Relaxed point defects in Ba2FeUO6 (Fm-3m)

Each is one defect in a periodic cell, named by the atoms that it adds and removes. Nearby atoms may have rearranged, and its site needn't be the most stable one. Unless it was free, the lattice is the bulk crystal's, which may come from another functional.

One interstitial H atom (Ba16Fe8HO48U8, net moment 47 μB), relaxed in r2SCAN+U with the lattice free:
81
Lattice="-8.3945 -0.0295 8.3868 -8.365 8.4 -0.0001 -8.3945 -0.0294 -8.3868" pbc="T T T"
Ba -10.497 2.063 -6.276
O -12.586 4.144 -6.327
Ba -14.696 6.247 -6.261
O -16.768 8.364 -6.317
O -10.565 -0.017 -4.168
O -8.378 2.106 -4.164
O -10.43 4.139 -4.195
O -14.742 4.179 -4.174
U -12.584 4.169 -4.183
Fe -8.396 4.18 -4.187
O -16.815 6.2 -4.175
O -12.554 6.331 -4.208
U -16.788 8.348 -4.168
O -14.636 8.338 -4.172
Fe -12.576 8.376 -4.187
O -12.633 2.003 -4.144
O -4.204 0.017 -2.165
Ba -14.766 2.017 -2.214
O -16.787 4.116 -2.151
O -8.366 4.188 -2.162
Ba -10.494 2.087 -2.088
Ba -6.304 2.082 -2.103
O -12.551 4.226 -2.07
Ba -18.866 6.223 -2.1
Ba -14.667 6.263 -2.075
Ba -10.478 6.293 -2.087
O -20.998 8.328 -2.121
O -16.797 8.347 -2.028
O -14.741 -0.017 0.002
Fe -8.397 -0.03 0.002
U -4.209 0.039 0.002
O -6.378 0.069 0.002
O -16.876 1.962 0.001
O -8.471 2.014 0.001
O -12.654 2.135 0.003
O -4.131 2.164 0.003
H -13.509 2.636 0.003
O -14.659 3.932 0.004
U -16.779 4.111 0.003
O -6.222 4.115 0.004
O -18.925 4.187 0.001
U -8.353 4.186 0.002
Fe -4.183 4.182 0.002
O -10.424 4.282 0.001
Fe -12.5 4.351 0.002
O -21.025 6.133 0.002
O -16.698 6.288 0.004
O -12.658 6.375 0.002
O -8.29 6.356 0.003
U -20.999 8.262 0.002
O -18.872 8.337 0.003
O -10.41 8.336 0.003
Fe -8.39 8.387 0.002
O -16.795 8.35 2.033
Ba -10.494 2.087 2.093
Ba -6.304 2.082 2.108
O -12.548 4.227 2.075
Ba -18.866 6.223 2.105
Ba -14.666 6.263 2.08
Ba -10.478 6.293 2.092
O -21 8.327 2.126
O -4.206 0.016 2.17
Ba -14.766 2.017 2.219
O -16.79 4.114 2.156
O -8.369 4.185 2.166
O -12.633 2.002 4.148
O -10.565 -0.017 4.172
O -8.378 2.106 4.171
O -10.43 4.139 4.203
O -14.742 4.179 4.176
U -12.584 4.169 4.188
Fe -8.396 4.18 4.192
O -16.815 6.2 4.178
O -12.554 6.331 4.214
U -16.788 8.348 4.173
O -14.636 8.338 4.179
Fe -12.576 8.376 4.192
Ba -10.497 2.063 6.282
O -12.588 4.142 6.332
Ba -14.696 6.247 6.266
O -16.77 8.362 6.322
